Relaxed structures from a DFT study of interstitial F at the (112)[1-10] symmetric tilt grain boundary in C11b MoSi2

They can include metastable forms and reference structures, such as a clean host or a free molecule. Learned potentials proposed many of the starting structures, and made any amorphous part.

A bicrystal and its third vector (1 F, 56 Mo and 112 Si atoms), relaxed in r2SCAN:
169
Lattice="9.056 0 0 4.528 9.0347 -0.0049 0 -0.0152 28.2427" pbc="T T T"
Mo 1.132 0.514 0.001
Mo 5.66 0.513 0
Mo 5.66 5.031 0
Mo 10.188 5.031 0.001
Si 3.396 4.012 1.13
Si 7.924 4.012 1.13
Si 7.924 8.529 1.129
Si 12.452 8.529 1.129
Si 5.66 2.732 1.342
Si 10.188 2.732 1.343
Si 5.66 7.25 1.342
Si 10.188 7.25 1.342
Mo 3.396 1.689 2.203
Mo 7.924 1.689 2.203
Mo 3.396 6.207 2.203
Mo 7.924 6.207 2.203
Si 1.132 0.557 2.745
Si 5.66 0.557 2.743
Si 5.66 5.075 2.743
Si 10.188 5.075 2.745
Si 3.395 3.955 3.557
Si 7.924 3.955 3.557
Si 7.923 8.47 3.555
Si 12.452 8.47 3.555
Mo 5.659 2.819 4.091
Mo 10.187 2.82 4.094
Mo 5.66 7.337 4.095
Mo 10.188 7.336 4.093
Si 3.394 1.7 4.74
Si 7.924 1.7 4.74
Si 3.395 6.219 4.744
Si 7.923 6.219 4.744
Si 5.659 0.549 5.41
Si 1.131 0.551 5.413
Si 5.659 5.068 5.406
Si 10.187 5.066 5.412
Mo 3.396 3.957 6.093
Mo 7.923 3.957 6.093
Mo 7.923 8.469 6.095
Mo 12.451 8.469 6.095
Si 5.659 2.836 6.682
Si 10.187 2.836 6.704
Si 10.187 7.347 6.696
Si 5.659 7.355 6.706
Si 3.39 1.687 7.393
Si 7.928 1.687 7.393
Si 3.396 6.202 7.398
Si 7.921 6.202 7.398
Mo 1.131 0.569 8.013
Mo 5.659 0.559 8.01
Mo 5.659 5.087 8.025
Mo 10.187 5.086 8.027
Si 3.39 3.973 8.699
Si 7.927 3.973 8.699
Si 7.92 8.489 8.69
Si 12.453 8.49 8.69
Si 5.659 2.797 9.256
Si 10.186 2.815 9.362
Si 5.658 7.338 9.389
Si 10.187 7.336 9.356
Mo 3.392 1.707 10.011
Mo 7.925 1.707 10.01
Mo 3.402 6.214 10.043
Mo 7.915 6.214 10.042
Si 1.131 0.56 10.547
Si 5.659 0.575 10.557
Si 5.659 5.05 10.553
Si 10.186 5.07 10.551
Si 7.897 8.481 11.347
Si 12.475 8.481 11.348
Si 3.428 3.99 11.391
Si 7.888 3.99 11.39
Mo 5.659 2.745 11.825
Mo 10.186 2.827 11.913
Mo 10.186 7.346 11.886
Mo 5.658 7.392 11.928
Si 3.335 1.757 12.723
Si 7.982 1.757 12.723
Si 3.262 6.308 12.753
Si 8.054 6.308 12.753
Si 1.13 0.495 12.992
Si 5.658 0.484 12.981
Si 10.186 5.007 12.985
F 5.658 5.743 13.278
Si 5.658 2.918 14.085
Mo 7.917 8.514 14.122
Mo 12.455 8.514 14.121
Mo 3.304 3.944 14.186
Mo 8.012 3.944 14.186
Si 5.658 5.154 14.916
Si 5.658 0.457 15.248
Si 1.13 0.464 15.254
Si 10.186 5 15.29
Si 3.328 1.732 15.529
Si 7.989 1.732 15.529
Si 3.414 6.265 15.458
Si 7.903 6.265 15.458
Mo 5.658 7.319 16.316
Mo 10.186 7.32 16.343
Mo 5.658 2.783 16.375
Mo 10.186 2.792 16.351
Si 3.386 3.942 16.905
Si 7.93 3.942 16.905
Si 7.929 8.442 16.89
Si 12.444 8.442 16.889
Si 5.659 5.063 17.624
Si 1.131 0.534 17.697
Si 5.659 0.549 17.685
Si 10.187 5.058 17.702
Mo 3.4 1.674 18.233
Mo 7.917 1.674 18.233
Mo 3.399 6.189 18.216
Mo 7.918 6.189 18.216
Si 10.186 2.788 18.892
Si 5.659 7.297 18.873
Si 10.187 7.31 18.882
Si 5.659 2.78 18.963
Si 3.394 3.944 19.555
Si 7.923 3.944 19.555
Si 7.922 8.457 19.555
Si 12.451 8.457 19.555
Mo 1.131 0.536 20.222
Mo 5.659 0.535 20.23
Mo 5.659 5.056 20.211
Mo 10.187 5.055 20.225
Si 3.396 6.173 20.844
Si 7.922 6.173 20.844
Si 3.393 1.655 20.852
Si 7.925 1.655 20.852
Si 10.187 2.805 21.542
Si 5.659 7.322 21.537
Si 10.187 7.319 21.544
Si 5.659 2.805 21.555
Mo 7.922 8.44 22.15
Mo 12.452 8.44 22.15
Mo 3.395 3.926 22.152
Mo 7.923 3.926 22.152
Si 1.131 0.519 22.831
Si 5.659 0.519 22.832
Si 5.659 5.039 22.828
Si 10.187 5.037 22.834
Si 3.395 1.67 23.503
Si 7.924 1.67 23.503
Si 3.396 6.188 23.5
Si 7.923 6.188 23.5
Mo 5.66 7.306 24.148
Mo 5.66 2.789 24.151
Mo 10.188 2.789 24.15
Mo 10.188 7.307 24.15
Si 3.396 3.924 24.687
Si 7.924 3.924 24.687
Si 7.924 8.44 24.687
Si 12.451 8.44 24.687
Si 1.132 0.526 25.499
Si 5.66 0.527 25.499
Si 5.66 5.045 25.497
Si 10.188 5.044 25.499
Mo 3.396 1.659 26.041
Mo 7.924 1.659 26.041
Mo 3.396 6.176 26.04
Mo 7.924 6.176 26.04
Si 5.66 2.702 26.901
Si 10.188 2.702 26.901
Si 5.66 7.219 26.9
Si 10.188 7.219 26.9
Si 3.396 3.982 27.114
Si 7.924 3.982 27.114
Si 7.924 8.498 27.114
Si 12.452 8.498 27.114

A bicrystal and its third vector (56 Mo and 112 Si atoms), relaxed in r2SCAN:
168
Lattice="9.056 0 0 4.528 9.0347 0 0 0 28.2001" pbc="T T T"
Mo 1.132 0.516 0
Mo 5.66 0.516 0
Mo 5.66 5.033 0
Mo 10.188 5.033 0
Si 3.396 4.014 1.13
Si 7.924 4.014 1.13
Si 7.924 8.532 1.13
Si 12.452 8.532 1.13
Si 5.66 2.734 1.343
Si 10.188 2.734 1.343
Si 5.66 7.251 1.343
Si 10.188 7.251 1.343
Mo 3.396 1.692 2.201
Mo 7.924 1.692 2.201
Mo 3.396 6.209 2.201
Mo 7.924 6.209 2.201
Si 1.132 0.558 2.746
Si 5.66 0.558 2.746
Si 5.66 5.076 2.746
Si 10.188 5.076 2.746
Si 3.396 3.955 3.556
Si 7.924 3.955 3.556
Si 7.924 8.472 3.556
Si 12.452 8.472 3.556
Mo 5.66 2.82 4.09
Mo 10.188 2.82 4.09
Mo 5.66 7.337 4.09
Mo 10.188 7.337 4.09
Si 3.396 1.701 4.743
Si 7.924 1.701 4.743
Si 3.396 6.218 4.743
Si 7.924 6.218 4.743
Si 1.132 0.551 5.412
Si 5.66 0.551 5.412
Si 5.66 5.068 5.412
Si 10.188 5.068 5.412
Mo 3.396 3.953 6.088
Mo 7.924 3.953 6.088
Mo 7.924 8.47 6.088
Mo 12.452 8.47 6.088
Si 5.66 2.833 6.703
Si 10.188 2.833 6.703
Si 5.66 7.35 6.703
Si 10.188 7.35 6.703
Si 3.396 1.684 7.397
Si 7.924 1.684 7.397
Si 3.396 6.202 7.397
Si 7.924 6.202 7.397
Mo 1.132 0.564 8.012
Mo 5.66 0.564 8.012
Mo 5.66 5.082 8.012
Mo 10.188 5.082 8.012
Si 3.396 3.967 8.688
Si 7.924 3.967 8.688
Si 7.924 8.484 8.688
Si 12.452 8.484 8.688
Si 5.66 2.817 9.357
Si 10.188 2.817 9.357
Si 5.66 7.334 9.357
Si 10.188 7.334 9.357
Mo 3.396 1.697 10.01
Mo 7.924 1.697 10.01
Mo 3.396 6.215 10.01
Mo 7.924 6.215 10.01
Si 1.132 0.562 10.544
Si 5.66 0.562 10.544
Si 5.66 5.08 10.544
Si 10.188 5.08 10.544
Si 3.396 3.959 11.354
Si 7.924 3.959 11.354
Si 7.924 8.477 11.354
Si 12.452 8.477 11.354
Mo 5.66 2.826 11.899
Mo 10.188 2.826 11.899
Mo 5.66 7.343 11.899
Mo 10.188 7.343 11.899
Si 3.396 1.784 12.757
Si 7.924 1.784 12.757
Si 3.396 6.301 12.757
Si 7.924 6.301 12.757
Si 1.132 0.503 12.97
Si 5.66 0.503 12.97
Si 5.66 5.021 12.97
Si 10.188 5.021 12.97
Mo 3.396 4.002 14.1
Mo 7.924 4.002 14.1
Mo 7.924 8.519 14.1
Mo 12.452 8.519 14.1
Si 1.132 0.503 15.23
Si 5.66 0.503 15.23
Si 5.66 5.021 15.23
Si 10.188 5.021 15.23
Si 3.396 1.784 15.444
Si 7.924 1.784 15.444
Si 3.396 6.301 15.444
Si 7.924 6.301 15.444
Mo 5.66 2.826 16.301
Mo 10.188 2.826 16.301
Mo 5.66 7.343 16.301
Mo 10.188 7.343 16.301
Si 3.396 3.959 16.846
Si 7.924 3.959 16.846
Si 7.924 8.477 16.846
Si 12.452 8.477 16.846
Si 1.132 0.562 17.656
Si 5.66 0.562 17.656
Si 5.66 5.08 17.656
Si 10.188 5.08 17.656
Mo 3.396 1.697 18.19
Mo 7.924 1.697 18.19
Mo 3.396 6.215 18.19
Mo 7.924 6.215 18.19
Si 5.66 2.817 18.843
Si 10.188 2.817 18.843
Si 5.66 7.334 18.843
Si 10.188 7.334 18.843
Si 3.396 3.967 19.512
Si 7.924 3.967 19.512
Si 7.924 8.484 19.512
Si 12.452 8.484 19.512
Mo 1.132 0.564 20.188
Mo 5.66 0.564 20.188
Mo 5.66 5.082 20.188
Mo 10.188 5.082 20.188
Si 3.396 1.684 20.803
Si 7.924 1.684 20.803
Si 3.396 6.202 20.803
Si 7.924 6.202 20.803
Si 5.66 2.833 21.497
Si 10.188 2.833 21.497
Si 5.66 7.35 21.497
Si 10.188 7.35 21.497
Mo 3.396 3.953 22.112
Mo 7.924 3.953 22.112
Mo 7.924 8.47 22.112
Mo 12.452 8.47 22.112
Si 1.132 0.551 22.788
Si 5.66 0.551 22.788
Si 5.66 5.068 22.788
Si 10.188 5.068 22.788
Si 3.396 1.701 23.457
Si 7.924 1.701 23.457
Si 3.396 6.218 23.457
Si 7.924 6.218 23.457
Mo 5.66 2.82 24.11
Mo 10.188 2.82 24.11
Mo 5.66 7.337 24.11
Mo 10.188 7.337 24.11
Si 3.396 3.955 24.644
Si 7.924 3.955 24.644
Si 7.924 8.472 24.644
Si 12.452 8.472 24.644
Si 1.132 0.558 25.454
Si 5.66 0.558 25.454
Si 5.66 5.076 25.454
Si 10.188 5.076 25.454
Mo 3.396 1.692 26
Mo 7.924 1.692 26
Mo 3.396 6.209 26
Mo 7.924 6.209 26
Si 5.66 2.734 26.857
Si 10.188 2.734 26.857
Si 5.66 7.251 26.857
Si 10.188 7.251 26.857
Si 3.396 4.014 27.07
Si 7.924 4.014 27.07
Si 7.924 8.532 27.07
Si 12.452 8.532 27.07
